Relaxed point defects in SrGeN2 (P21/c)

Each is one defect in a periodic cell, named by the atoms that it adds and removes. Nearby atoms may have rearranged, and its site needn't be the most stable one. Unless it was free, the lattice is the bulk crystal's, which may come from another functional.

N in place of one Sr atom (Ge12N25Sr11, charge -6, atomic moments summing to 0.7 μB), loosely relaxed in r2SCAN+rVV10:
48
Lattice="-8.0474 0 5.0399 2.1294 7.811 -5.1595 -3.7887 -7.811 -5.2791" pbc="T T T"
N -1.913 0.894 -8.152
Sr -3.823 -0.698 -7.045
Sr -2.425 2.835 -6.381
Ge -7.142 -1.172 -5.908
N -2.167 0.522 -5.199
N -8.266 -2.385 -5.121
N -2.169 -2.528 -4.982
N -5.521 -0.631 -5.009
Ge -6.378 1.135 -4.994
N -2.001 5.114 -4.973
N 0.259 7.043 -4.719
Ge -0.479 1.007 -4.592
Sr -4.919 -3.138 -4.402
Sr 0.663 4.461 -4.414
Ge -5.516 -6.807 -4.267
N -9.104 -4.578 -3.354
Sr -3.797 0.726 -3.364
Ge -8.899 -2.205 -3.263
N -6.363 1.416 -3.164
N -6.902 -6.512 -3.058
N -3.021 -4.383 -3.1
Ge -2.143 -2.743 -3.137
Ge -2.238 4.911 -3.145
N -3.054 3.17 -2.945
N -9.326 -0.25 -2.797
N -0.321 1.463 -2.786
N -3.266 6.254 -2.461
Ge -7.47 -4.82 -2.449
N -6.233 -3.448 -2.356
Ge -7.424 2.68 -2.382
N -2.893 -1.302 -2.314
N -6.5 4.416 -2.321
N -0.696 4.47 -2.116
Sr -6.444 -0.829 -1.976
Ge -1.456 2.691 -2.016
Sr -10.449 -4.713 -1.189
N -9.987 -7.224 -0.853
Ge -9.286 -1.147 -0.791
N -4.564 0.401 -0.732
Sr -4.502 3.004 -0.677
N -7.752 -5.17 -0.57
N -7.635 2.295 -0.566
Ge -3.462 -1.04 -0.537
N -1.672 2.441 -0.2
N -7.708 -0.708 0.332
Sr -7.111 -3.185 0.729
Sr -5.591 0.688 1.573
Sr -8.272 -0.809 3.505

N in place of one Ge atom (Ge11N25Sr12, charge +1), loosely relaxed in r2SCAN+rVV10:
48
Lattice="-8.0474 0 5.0399 2.1294 7.811 -5.1595 -3.7887 -7.811 -5.2791" pbc="T T T"
Sr -1.482 0.456 -8.824
Sr -4.04 -0.676 -6.86
Sr -2.492 3.097 -6.164
Ge -7.18 -1.156 -5.768
N -7.892 0.654 -5.782
N -5.226 2.379 -5.689
N -2.044 0.598 -5.49
N -8.383 -2.341 -5.007
Ge -6.314 1.141 -4.859
N -5.613 -0.673 -4.782
Ge -0.386 1.214 -4.704
N -1.943 -2.539 -4.463
Sr 0.803 4.653 -4.258
Sr -4.827 -3.179 -4.244
Sr -3.626 0.883 -3.513
N -6.67 -6.565 -3.182
N -3.318 -4.946 -3.181
N -9.022 -4.577 -3.195
Ge -8.275 -2.823 -3.204
Ge -2.303 5.104 -3.168
N -1.987 -2.346 -3.097
N -6.28 1.677 -3.061
N -3.08 3.349 -3.138
N -0.429 1.572 -2.882
N -2.948 -1.547 -2.618
Ge -7.386 -5.085 -2.351
N -6.62 -3.298 -2.378
Ge -7.663 2.765 -2.447
N -9.326 -1.606 -2.256
N -3.375 6.348 -2.338
Ge -1.496 2.893 -2.159
N -0.722 4.651 -2.182
Sr -6.216 -0.678 -1.843
Sr -10.55 -4.668 -1.045
Sr -4.666 3.158 -0.996
N -4.089 0.532 -0.78
Ge -3.242 -1.182 -0.69
N -7.559 2.567 -0.578
Ge -9.265 -1.094 -0.492
N -1.778 2.626 -0.355
N -4.253 -2.465 0.132
N -1.69 -0.607 0.188
N -7.633 -0.568 0.307
Ge -2.556 1.106 0.286
Sr -7.247 -3.271 0.76
Sr -5.571 0.706 1.548
N -9.19 -3.026 2.723
Sr -8.131 -0.663 3.237

N in place of one Ge atom (Ge11N25Sr12, charge +3), loosely relaxed in r2SCAN+rVV10:
48
Lattice="-8.0474 0 5.0399 2.1294 7.811 -5.1595 -3.7887 -7.811 -5.2791" pbc="T T T"
Sr -1.345 0.351 -8.819
Sr -3.974 -0.705 -6.896
Sr -2.495 3.138 -6.066
Ge -7.209 -1.154 -5.807
N -5.262 2.431 -5.618
N -2.026 0.601 -5.525
N -8.373 -2.272 -4.905
N -5.616 -0.639 -4.872
Ge -6.367 1.136 -4.939
Ge -0.381 1.178 -4.707
N -2.088 -2.645 -4.549
Sr -5.014 -3.087 -4.359
Sr 0.852 4.657 -4.198
Sr -3.607 0.774 -3.54
N -8.955 -4.609 -3.227
N -6.856 1.401 -3.155
Ge -2.284 5.061 -3.151
N -6.557 -6.534 -3.124
Ge -8.262 -2.832 -3.124
N -2.251 -2.768 -3.111
N -3.055 3.286 -3.136
N -3.104 -3.948 -2.919
N -0.373 1.571 -2.895
N -2.818 -1.558 -2.565
Ge -7.355 -5.097 -2.305
N -6.607 -3.296 -2.318
Ge -7.511 2.88 -2.325
N -3.501 6.173 -2.324
N -9.398 -1.688 -2.202
Ge -1.478 2.831 -2.155
N -0.729 4.613 -2.162
Sr -6.193 -0.701 -1.802
Sr -10.529 -4.635 -1.192
Sr -4.471 3.247 -0.876
N -10.025 -7.168 -0.787
N -4.043 0.528 -0.773
Ge -3.243 -1.222 -0.682
N -7.616 2.6 -0.526
Ge -9.317 -1.14 -0.429
N -1.747 2.585 -0.337
N -4.342 -2.417 0.173
N -1.694 -0.658 0.262
N -7.657 -0.59 0.31
Ge -2.518 1.059 0.335
Sr -7.136 -3.143 0.703
Sr -5.562 0.651 1.595
N -9.006 -3.129 2.542
Sr -8.234 -0.712 3.181

N in place of one Ge atom (Ge11N25Sr12, charge -1), loosely relaxed in r2SCAN+rVV10:
48
Lattice="-8.0474 0 5.0399 2.1294 7.811 -5.1595 -3.7887 -7.811 -5.2791" pbc="T T T"
Sr -1.361 0.566 -8.762
Sr -4.023 -0.767 -6.919
Sr -2.27 3.203 -6.354
Ge -7.176 -1.159 -5.8
N -7.901 0.628 -5.848
N -2.023 0.685 -5.674
N -5.34 2.423 -5.59
N -8.271 -2.379 -4.949
N -5.575 -0.688 -4.874
Ge -6.361 1.083 -4.824
Ge -0.393 1.23 -4.79
N -2.576 -1.958 -4.493
Sr -4.933 -3.205 -4.267
Sr 0.905 4.645 -4.301
Sr -3.609 0.888 -3.64
N -3.095 -4.792 -3.353
N -8.991 -4.613 -3.161
Ge -8.26 -2.85 -3.155
N -2.465 -1.526 -3.239
N -6.502 -6.5 -3.085
N -3.007 3.247 -3.091
Ge -2.246 5.001 -3.116
N -6.513 1.368 -3.016
N -0.436 1.411 -2.936
Ge -7.423 2.985 -2.508
N -3.521 -1.763 -2.445
N -6.294 4.426 -2.369
Ge -7.374 -5.101 -2.259
N -6.629 -3.312 -2.298
N -9.437 -1.708 -2.265
N -3.27 6.313 -2.343
Ge -1.412 2.758 -2.163
N -0.645 4.534 -2.199
Sr -6.11 -0.751 -1.842
Sr -4.642 3.183 -1.005
Sr -10.535 -4.609 -0.925
Ge -3.358 -1.162 -0.586
Ge -9.308 -1.044 -0.557
N -4.13 0.587 -0.596
N -7.674 2.643 -0.595
N -1.601 2.505 -0.346
N -4.34 -2.476 0.211
N -1.735 -0.659 0.218
N -7.658 -0.589 0.211
Ge -2.53 1.1 0.358
Sr -7.054 -3.199 0.735
Sr -5.694 0.727 1.659
Sr -8.253 -0.966 3.145

N in place of one Ge atom (Ge11N25Sr12, charge -3), loosely relaxed in r2SCAN+rVV10:
48
Lattice="-8.0474 0 5.0399 2.1294 7.811 -5.1595 -3.7887 -7.811 -5.2791" pbc="T T T"
Sr -1.325 0.437 -8.804
Sr -3.963 -0.809 -6.958
Sr -2.142 3.184 -6.549
Ge -7.239 -1.169 -5.887
N -7.922 0.623 -5.892
N -1.953 0.649 -5.75
N -5.415 2.47 -5.552
N -5.617 -0.707 -4.988
N -2.049 5.24 -4.977
N -8.274 -2.386 -4.936
Ge -6.394 1.049 -4.857
Ge -0.363 1.204 -4.869
N -2.719 -2.009 -4.439
Sr -4.964 -3.156 -4.348
Sr 0.9 4.647 -4.32
Sr -3.614 0.958 -3.869
N -2.982 -4.986 -3.45
N -8.924 -4.619 -3.148
Ge -8.247 -2.834 -3.128
N -2.981 3.233 -3.08
Ge -2.184 4.95 -3.135
N -3.003 -2.179 -3.048
N -6.424 1.301 -3.038
N -0.464 1.371 -2.993
N -6.214 -6.337 -2.91
Ge -7.339 2.92 -2.579
N -6.163 4.321 -2.445
N -3.205 6.288 -2.409
N -6.599 -3.255 -2.267
N -3.392 -0.917 -2.345
Ge -7.328 -5.061 -2.204
N -9.47 -1.771 -2.212
Sr -0.818 -1.125 -2.197
Ge -1.399 2.698 -2.15
N -0.601 4.472 -2.187
Sr -6.027 -0.72 -1.815
Sr -4.595 3.123 -0.974
Sr -10.427 -4.407 -0.824
N -7.621 2.636 -0.642
Ge -3.409 -1.028 -0.464
Ge -9.344 -1.159 -0.43
N -1.703 2.517 -0.345
N -4.238 0.643 -0.131
N -7.614 -0.576 0.205
N -1.757 -0.628 0.406
Ge -2.526 1.146 0.549
Sr -6.941 -3.158 0.717
Sr -5.904 0.757 1.856

N in place of one Ge atom (Ge11N25Sr12, charge +2, atomic moments summing to 0.7 μB), loosely relaxed in r2SCAN+rVV10:
48
Lattice="-8.0474 0 5.0399 2.1294 7.811 -5.1595 -3.7887 -7.811 -5.2791" pbc="T T T"
Sr -1.471 0.352 -8.814
Sr -4.061 -0.664 -6.863
Sr -2.548 3.118 -6.073
Ge -7.184 -1.118 -5.76
N -7.896 0.699 -5.77
N -5.204 2.393 -5.714
N -2.057 0.567 -5.503
N -8.4 -2.281 -4.99
Ge -6.308 1.179 -4.875
N -5.624 -0.641 -4.766
Ge -0.41 1.17 -4.696
N -1.986 -2.611 -4.433
Sr -4.847 -3.129 -4.277
Sr 0.804 4.679 -4.294
Sr -3.64 0.875 -3.496
N -8.972 -4.598 -3.266
N -6.621 -6.564 -3.195
Ge -8.265 -2.828 -3.211
N -3.076 3.36 -3.158
Ge -2.306 5.122 -3.173
N -3.319 -4.975 -3.067
N -2.039 -2.396 -3.072
N -6.261 1.721 -3.077
N -0.434 1.567 -2.888
N -2.962 -1.563 -2.61
Ge -7.347 -5.089 -2.383
N -6.603 -3.292 -2.4
Ge -7.573 2.793 -2.381
N -3.361 6.366 -2.322
N -9.389 -1.705 -2.229
Ge -1.496 2.897 -2.175
N -0.719 4.652 -2.211
Sr -6.203 -0.689 -1.822
Sr -10.524 -4.639 -1.227
Sr -4.572 3.195 -0.943
N -4.059 0.557 -0.789
Ge -3.245 -1.162 -0.681
N -7.616 2.555 -0.554
Ge -9.306 -1.146 -0.485
N -1.749 2.657 -0.36
N -4.285 -2.428 0.126
N -1.678 -0.601 0.171
N -7.674 -0.613 0.31
Ge -2.514 1.125 0.276
Sr -7.283 -3.285 0.788
Sr -5.543 0.68 1.494
N -9.233 -3.053 2.77
Sr -8.119 -0.66 3.226

N in place of one Ge atom (Ge11N25Sr12, charge -2, atomic moments summing to 0.7 μB), loosely relaxed in r2SCAN+rVV10:
48
Lattice="-8.0474 0 5.0399 2.1294 7.811 -5.1595 -3.7887 -7.811 -5.2791" pbc="T T T"
Sr -1.375 0.562 -8.794
Sr -4.008 -0.769 -6.886
Sr -2.26 3.208 -6.338
N -7.904 0.634 -5.856
Ge -7.202 -1.162 -5.812
N -2.012 0.708 -5.672
N -5.34 2.42 -5.588
N -8.28 -2.397 -4.96
N -5.599 -0.704 -4.893
Ge -6.358 1.072 -4.829
Ge -0.39 1.225 -4.788
N -2.536 -2.014 -4.562
Sr 0.893 4.651 -4.306
Sr -4.872 -3.179 -4.229
Sr -3.591 0.828 -3.615
N -3.104 -4.845 -3.316
N -2.457 -1.441 -3.283
Ge -8.258 -2.845 -3.16
N -6.505 -6.506 -3.074
N -8.999 -4.603 -3.135
N -2.993 3.24 -3.075
Ge -2.25 5.001 -3.111
N -6.505 1.353 -3.022
N -0.401 1.431 -2.93
N -3.57 -1.709 -2.459
Ge -7.419 2.969 -2.506
N -6.265 4.389 -2.384
N -3.298 6.304 -2.352
Ge -7.374 -5.1 -2.255
N -6.629 -3.314 -2.299
N -9.406 -1.663 -2.299
N -0.644 4.546 -2.188
Ge -1.396 2.759 -2.149
Sr -6.113 -0.754 -1.843
Sr -4.648 3.165 -1.004
Sr -10.517 -4.552 -0.864
Ge -3.375 -1.162 -0.63
Ge -9.33 -1.05 -0.555
N -4.152 0.603 -0.555
N -7.641 2.632 -0.586
N -1.603 2.509 -0.328
N -4.333 -2.473 0.222
N -1.746 -0.658 0.191
N -7.665 -0.589 0.214
Ge -2.543 1.094 0.365
Sr -7.055 -3.198 0.73
Sr -5.717 0.74 1.678
Sr -8.31 -0.994 3.088

Sr in place of one N atom (Ge12N23Sr13, charge +5), relaxed in r2SCAN+rVV10:
48
Lattice="-8.0474 0 5.0399 2.1294 7.811 -5.1595 -3.7887 -7.811 -5.2791" pbc="T T T"
Sr -1.428 0.729 -8.907
Sr -4.271 -0.456 -7.392
Sr -2.523 3.05 -6.145
Ge -7.113 -1.215 -5.858
N -7.874 0.541 -5.814
N -2.094 0.496 -5.483
N -5.323 2.408 -5.514
N -8.071 -2.513 -4.984
Sr -3.317 -1.826 -5.005
N -2.093 5.283 -4.967
N -5.472 -0.742 -4.949
Ge -6.311 1.002 -4.875
Ge -0.432 1.225 -4.687
Sr -5.567 -3.649 -4.264
Sr 0.75 4.592 -4.175
Sr -3.674 1.035 -3.424
N -3.056 -4.359 -3.283
N -9.025 -4.59 -3.188
Ge -8.34 -2.817 -3.189
N -6.222 -5.981 -3.123
N -6.586 1.203 -3.052
Ge -2.252 5.037 -3.095
N -3.006 3.302 -2.988
N -0.276 1.563 -2.925
Ge -2.344 -2.872 -2.47
N -9.639 -1.675 -2.415
N -3.128 -1.274 -2.372
Ge -7.394 2.66 -2.401
N -3.247 6.41 -2.42
N -6.54 4.466 -2.316
Ge -7.47 -4.998 -2.161
N -6.842 -3.179 -2.086
Ge -1.383 2.816 -2.122
N -0.699 4.621 -2.016
Sr -5.856 -0.887 -1.927
Sr -10.537 -4.894 -1.166
Ge -8.927 -0.743 -1.087
Sr -4.744 3.216 -0.944
N -7.852 2.62 -0.63
N -4.105 0.708 -0.495
Ge -3.344 -1.05 -0.44
N -1.234 2.229 -0.393
N -7.536 -0.491 0.035
Ge -2.503 1.194 0.391
N -1.798 -0.607 0.504
Sr -7.071 -3.07 0.721
Sr -5.741 0.76 1.531
Sr -8.275 -0.628 3.398

Sr in place of one N atom (Ge12N23Sr13, charge +4, atomic moments summing to 0.6 μB), loosely relaxed in r2SCAN+rVV10:
48
Lattice="-8.0474 0 5.0399 2.1294 7.811 -5.1595 -3.7887 -7.811 -5.2791" pbc="T T T"
Sr -1.418 0.751 -8.744
Sr -4.234 -0.403 -7.368
Sr -2.505 3.12 -6.152
Ge -7.109 -1.185 -5.818
N -7.918 0.552 -5.697
N 0.044 2.611 -5.711
N -2.14 0.364 -5.503
N -5.317 2.406 -5.549
N -7.951 -2.608 -5.035
Sr -3.508 -1.903 -5.031
N -5.509 -0.674 -4.885
N -2.148 5.286 -4.915
Ge -6.317 1.054 -4.824
Ge -0.489 1.128 -4.79
N 0.302 7.162 -4.641
Sr -5.598 -3.736 -4.292
Sr 0.746 4.566 -4.199
Sr -3.622 1.01 -3.457
N -2.975 -4.29 -3.379
N -6.21 -5.973 -3.159
N -9.03 -4.585 -3.196
Ge -8.315 -2.805 -3.236
N -6.436 1.365 -3.006
N -0.326 1.548 -3.018
N -3.013 3.323 -2.954
Ge -2.253 5.061 -3.046
Ge -2.217 -2.762 -2.657
N -9.476 -1.527 -2.57
N -3.185 -1.289 -2.363
Ge -7.403 2.738 -2.382
N -3.168 6.492 -2.376
Ge -7.47 -4.993 -2.183
Ge -1.368 2.799 -2.154
N -6.522 4.517 -2.187
N -6.811 -3.196 -2.119
Sr -5.94 -0.838 -1.959
N -0.686 4.614 -1.992
Sr -10.507 -4.858 -1.113
Sr -4.733 3.155 -0.988
Ge -9.023 -1.113 -0.844
N -4.114 0.682 -0.488
Ge -3.38 -1.092 -0.443
N -1.207 2.15 -0.439
N -7.504 -0.476 0.006
Ge -2.495 1.146 0.37
Sr -7.079 -3.068 0.746
Sr -5.787 0.757 1.495
Sr -8.282 -0.524 3.478

Ge in place of one N atom (Ge13N23Sr12, charge +1), loosely relaxed in r2SCAN+rVV10:
48
Lattice="-8.0474 0 5.0399 2.1294 7.811 -5.1595 -3.7887 -7.811 -5.2791" pbc="T T T"
Sr -1.51 0.947 -8.749
Sr -4.211 -0.679 -7.166
Sr -2.547 3.182 -6.223
Ge -7.064 -1.079 -5.846
N -7.958 0.622 -5.734
N -2.118 0.139 -5.595
N -0.056 2.492 -5.612
N -7.741 -2.686 -5.281
Ge -2.615 -1.817 -5.055
N -2.289 5.218 -4.859
N -5.533 -0.518 -4.849
Ge -0.526 0.927 -4.795
Ge -6.372 1.187 -4.779
Sr -5.222 -3.369 -4.519
N 0.213 7.118 -4.494
Sr 0.716 4.521 -4.305
Ge -8.107 -2.79 -3.493
Sr -3.572 0.778 -3.534
N -9.046 -4.47 -3.273
N -3.051 -4.373 -3.223
N -6.267 -6.143 -2.957
N -0.629 1.213 -2.989
N -6.363 1.565 -2.954
Ge -2.304 4.924 -3.033
Ge -2.316 -2.613 -2.873
N -8.692 -1.156 -2.944
N -3.12 3.198 -2.933
N -3.008 6.498 -2.381
N -6.653 -3.233 -2.329
Ge -7.496 2.834 -2.283
Ge -7.469 -4.94 -2.242
N -0.685 4.37 -2.191
N -3.318 -1.3 -2.101
Sr -5.964 -0.782 -2.051
Ge -1.464 2.628 -2.148
N -6.686 4.583 -2.058
Sr -10.524 -4.676 -1.098
Ge -8.795 -1.287 -1.146
Sr -4.767 3.045 -1.027
N -7.724 -5.167 -0.431
N -1.33 2.156 -0.357
Ge -3.512 -1.116 -0.282
N -4.214 0.681 -0.266
N -7.443 -0.56 -0.014
Ge -2.579 1.132 0.542
Sr -7.19 -3.064 0.874
Sr -5.873 0.74 1.628
Sr -8.415 -0.647 3.668

Ge in place of one N atom (Ge13N23Sr12, charge +3), loosely relaxed in r2SCAN+rVV10:
48
Lattice="-8.0474 0 5.0399 2.1294 7.811 -5.1595 -3.7887 -7.811 -5.2791" pbc="T T T"
Sr -1.347 0.71 -8.817
Sr -4.022 -0.661 -7.368
Sr -2.491 3.138 -6.197
Ge -7.009 -1.111 -5.813
N -7.799 0.627 -5.731
N -5.225 2.439 -5.576
N -0.064 2.426 -5.635
N -2.374 0.048 -5.259
N -7.956 -2.466 -5.014
N -5.449 -0.577 -4.759
Ge -6.274 1.191 -4.784
Ge -0.609 0.935 -4.716
Ge -3.699 -1.308 -4.585
Sr 0.819 4.54 -4.402
Sr -5.381 -3.623 -4.246
N -2.955 -4.511 -3.331
N -8.993 -4.589 -3.238
Ge -8.28 -2.792 -3.204
Ge -2.093 -2.836 -3.234
Sr -3.662 1.143 -3.217
Ge -2.191 5.1 -3.189
N -6.172 -6.109 -3.142
N -0.588 1.346 -2.957
N -6.374 1.422 -2.95
N -3.043 3.426 -3
N -3.195 -1.419 -2.58
N -9.383 -1.538 -2.409
N -2.97 6.537 -2.351
Ge -7.451 2.732 -2.283
N -0.58 4.534 -2.348
Ge -7.416 -5.046 -2.24
N -6.758 -3.241 -2.159
Ge -1.377 2.823 -2.225
N -6.604 4.485 -2.183
Sr -6.114 -0.821 -1.834
Sr -10.576 -4.546 -1.075
Sr -4.635 3.266 -0.968
Ge -9.22 -1.461 -0.551
Ge -3.347 -1.098 -0.635
N -4.079 0.685 -0.565
N -1.32 2.326 -0.454
N -4.373 -2.429 0.108
N -7.65 -0.64 0.172
N -1.779 -0.67 0.346
Ge -2.464 1.143 0.344
Sr -7.039 -3.148 0.75
Sr -5.769 0.757 1.511
Sr -8.21 -0.717 3.391

Ge in place of one N atom (Ge13N23Sr12, charge +5), loosely relaxed in r2SCAN+rVV10:
48
Lattice="-8.0474 0 5.0399 2.1294 7.811 -5.1595 -3.7887 -7.811 -5.2791" pbc="T T T"
Sr -1.374 0.829 -8.932
Sr -3.671 -1.271 -7.413
Sr -2.323 3.535 -6.428
Ge -4.035 1.082 -6.155
Ge -6.945 -0.969 -5.975
N -7.795 0.737 -5.845
N -5.235 2.526 -5.681
N -5.313 -5.391 -5.421
N -5.22 -0.303 -5.279
N -7.824 -2.302 -5.091
N -2.292 -2.318 -4.93
Ge -6.326 1.247 -4.802
N -2.114 5.245 -4.811
N 0.4 7.102 -4.721
Sr -5.054 -3.008 -4.482
Ge -0.325 1.08 -4.542
Sr 0.746 4.436 -4.44
N -2.899 -4.579 -3.323
N -9.043 -4.332 -3.278
Ge -8.189 -2.574 -3.334
Sr -3.503 0.651 -3.213
Ge -2.262 -2.794 -3.103
N -6.264 1.398 -2.992
Ge -2.265 4.901 -3.028
N -6.667 -6.431 -2.891
N -3.115 3.211 -2.868
N -0.813 1.18 -2.83
N -9.104 -1.21 -2.458
Ge -7.477 -4.798 -2.365
N -6.63 -3.142 -2.366
Ge -7.366 2.713 -2.351
N -3.22 6.35 -2.437
N -3.468 -1.693 -2.266
N -0.645 4.318 -2.172
N -6.624 4.481 -2.221
Ge -1.537 2.666 -1.983
Sr -6.088 -0.734 -1.686
Sr -10.586 -4.615 -1.073
Sr -4.562 3.222 -0.85
Ge -9.077 -1.358 -0.662
N -7.996 2.406 -0.608
Ge -3.351 -1.205 -0.461
N -4.1 0.577 -0.432
N -7.702 -0.648 0.324
Ge -2.526 1.035 0.508
Sr -7.019 -3.248 0.943
Sr -5.515 0.745 1.713
Sr -8.128 -0.898 3.449

Ge in place of one N atom (Ge13N23Sr12, charge -1), loosely relaxed in r2SCAN+rVV10:
48
Lattice="-8.0474 0 5.0399 2.1294 7.811 -5.1595 -3.7887 -7.811 -5.2791" pbc="T T T"
Sr -1.512 0.919 -8.596
Sr -4.189 -0.751 -6.952
Sr -2.62 3.241 -5.969
N -1.873 0.786 -5.819
Ge -7.147 -1.158 -5.692
N -7.994 0.547 -5.605
N -5.203 2.247 -5.593
Ge -2.318 -2.753 -5.278
N -7.915 -2.683 -5.054
N -5.591 -0.646 -4.728
Ge -6.377 1.123 -4.729
Ge -0.375 1.178 -4.723
Sr -5.149 -3.272 -4.3
Sr 1.016 4.773 -4.276
Sr -3.491 0.687 -3.693
N -8.946 -4.61 -3.187
Ge -8.12 -2.848 -3.213
Ge -2.416 5.107 -3.181
N -6.327 -6.367 -3.079
N -3.221 3.342 -3.132
Ge -2.361 -2.774 -2.979
N -0.749 1.365 -2.922
N -6.418 1.544 -2.933
N -3.172 -4.504 -2.714
N -8.762 -1.22 -2.692
N -0.764 4.529 -2.48
N -3.326 -1.374 -2.314
Ge -7.38 -5.124 -2.229
N -6.617 -3.361 -2.191
Ge -1.622 2.849 -2.245
N -3.148 6.515 -2.25
Ge -7.436 2.832 -2.093
N -6.647 4.595 -2.138
Sr -6.095 -0.787 -1.913
Sr -10.765 -5.185 -1.557
Sr -4.686 3.098 -1.05
Ge -9.137 -0.97 -0.878
Ge -3.393 -1.071 -0.521
N -4.075 0.72 -0.549
N -1.537 2.514 -0.418
N -7.336 2.527 -0.266
N -4.621 -2.231 0.203
N -7.594 -0.54 0.221
N -1.765 -0.624 0.368
Ge -2.494 1.169 0.374
Sr -7.392 -3.227 0.696
Sr -5.608 0.621 1.364
Sr -8.249 -0.771 3.323

Ge in place of one N atom (Ge13N23Sr12, charge -3), loosely relaxed in r2SCAN+rVV10:
48
Lattice="-8.0474 0 5.0399 2.1294 7.811 -5.1595 -3.7887 -7.811 -5.2791" pbc="T T T"
Sr -1.464 0.817 -8.756
Sr -4.194 -0.905 -7.123
Ge -7.116 -1.123 -5.871
N -8 0.534 -5.705
Ge -2.33 0.96 -5.712
N -5.019 -5.529 -5.36
N -7.852 -2.609 -5.142
N -2.122 -2.579 -5.024
N -5.533 -0.602 -4.937
Ge -6.377 1.105 -4.883
N -1.931 5.305 -4.785
Sr -5.047 -3.165 -4.578
Sr 0.671 4.454 -4.126
N -8.995 -4.468 -3.293
Ge -8.161 -2.789 -3.345
Sr -3.816 0.976 -3.274
Ge -2.32 -2.753 -3.191
N -3.642 3.498 -3.215
N -6.736 -6.541 -3.066
N -3.026 -4.528 -3.11
N -6.451 1.444 -3.072
Ge -2.466 4.861 -3.04
N -8.951 -1.361 -2.543
N -6.574 -3.322 -2.411
N -3.484 -1.553 -2.393
N -3.108 6.489 -2.393
Ge -7.453 -5.041 -2.323
Ge -7.382 2.82 -2.277
N -6.678 4.642 -2.309
Ge -1.442 2.345 -2.044
N -0.937 4.327 -2.045
Sr -6.252 -0.726 -1.859
Sr -10.543 -4.794 -1.173
Sr -4.628 -4.151 -1.198
Sr -4.696 3.162 -0.99
Ge -9.293 -1.096 -0.699
N -7.896 -5.221 -0.565
Ge -3.303 -1.156 -0.571
N -4.079 0.603 -0.558
N -7.148 2.432 -0.493
N -1.695 -0.686 0.325
N -7.666 -0.626 0.286
Ge -2.494 1.072 0.433
Ge -8.298 1.25 0.41
Sr -7.414 -3.156 0.675
Sr -5.569 0.763 1.509
N -7.832 1.706 2.173
Sr -8.194 -0.639 3.267

Ge in place of one N atom (Ge13N23Sr12, charge +2, atomic moments summing to 0.7 μB), loosely relaxed in r2SCAN+rVV10:
48
Lattice="-8.0474 0 5.0399 2.1294 7.811 -5.1595 -3.7887 -7.811 -5.2791" pbc="T T T"
Sr -1.375 0.839 -8.911
Sr -3.982 -0.653 -7.384
Sr -2.508 3.111 -6.176
Ge -6.93 -1.092 -5.843
N -7.767 0.627 -5.746
N -0.071 2.353 -5.576
N -5.257 2.496 -5.599
N -2.358 -0.005 -5.308
N -7.796 -2.527 -5.109
N -5.378 -0.542 -4.803
Ge -6.243 1.207 -4.79
Ge -0.656 0.832 -4.715
Ge -3.604 -1.375 -4.619
Sr 0.772 4.509 -4.404
Sr -5.362 -3.606 -4.251
N -9.032 -4.511 -3.257
Ge -8.245 -2.725 -3.313
N -2.986 -4.522 -3.23
Sr -3.639 1.111 -3.196
Ge -2.188 5.068 -3.155
N -6.227 -6.088 -3.139
Ge -2.123 -2.82 -3.125
N -6.32 1.488 -2.958
N -0.728 1.243 -2.946
N -3.047 3.407 -2.94
N -9.174 -1.295 -2.628
N -3.318 -1.438 -2.506
N -2.897 6.574 -2.381
Ge -7.45 -4.981 -2.258
N -0.565 4.493 -2.315
N -6.762 -3.207 -2.205
Ge -7.469 2.711 -2.223
Ge -1.372 2.78 -2.191
N -6.653 4.465 -2.021
Sr -6.169 -0.789 -1.879
Sr -10.545 -4.466 -1.024
Sr -4.664 3.23 -0.966
Ge -9.167 -1.558 -0.749
Ge -3.412 -1.101 -0.6
N -4.126 0.699 -0.52
N -1.278 2.285 -0.416
N -4.365 -2.483 0.148
N -7.644 -0.684 0.16
N -1.828 -0.674 0.361
Ge -2.496 1.142 0.356
Sr -7.091 -3.134 0.779
Sr -5.822 0.787 1.534
Sr -8.22 -0.757 3.437

Ge in place of one N atom (Ge13N23Sr12, charge +4, atomic moments summing to 0.7 μB), loosely relaxed in r2SCAN+rVV10:
48
Lattice="-8.0474 0 5.0399 2.1294 7.811 -5.1595 -3.7887 -7.811 -5.2791" pbc="T T T"
Sr -1.401 0.828 -8.946
Sr -3.631 -1.283 -7.383
Sr -2.298 3.519 -6.43
Ge -4.111 1.129 -6.182
Ge -6.952 -0.966 -5.986
N -7.821 0.723 -5.828
N -5.356 -5.389 -5.418
N -5.231 -0.304 -5.282
N -7.836 -2.291 -5.086
N -2.243 -2.356 -4.943
Ge -6.344 1.245 -4.801
N -2.087 5.215 -4.808
N 0.391 7.103 -4.711
Ge -0.461 1.002 -4.607
Sr -5.054 -3.014 -4.492
Sr 0.727 4.413 -4.412
N -2.889 -4.609 -3.309
N -9.072 -4.287 -3.279
Ge -8.191 -2.536 -3.313
Sr -3.476 0.641 -3.238
Ge -2.241 -2.821 -3.122
N -6.226 1.408 -3.001
Ge -2.264 4.902 -3.019
N -6.743 -6.431 -2.923
N -3.099 3.201 -2.88
N -0.694 1.221 -2.807
Ge -7.507 -4.785 -2.397
N -6.609 -3.157 -2.395
N -9.038 -1.151 -2.411
N -3.218 6.357 -2.448
N -3.436 -1.702 -2.272
Ge -7.348 2.695 -2.32
N -6.609 4.471 -2.228
N -0.657 4.338 -2.129
Ge -1.517 2.653 -1.987
Sr -6.113 -0.73 -1.688
Sr -10.56 -4.613 -1.082
Sr -4.563 3.223 -0.858
Ge -9.085 -1.209 -0.577
N -7.836 2.361 -0.559
N -7.462 -5.246 -0.546
Ge -3.355 -1.217 -0.463
N -4.117 0.558 -0.456
N -7.573 -0.704 0.408
Ge -2.563 1.028 0.505
Sr -7.03 -3.235 0.917
Sr -5.638 0.753 1.656
Sr -8.135 -0.906 3.432
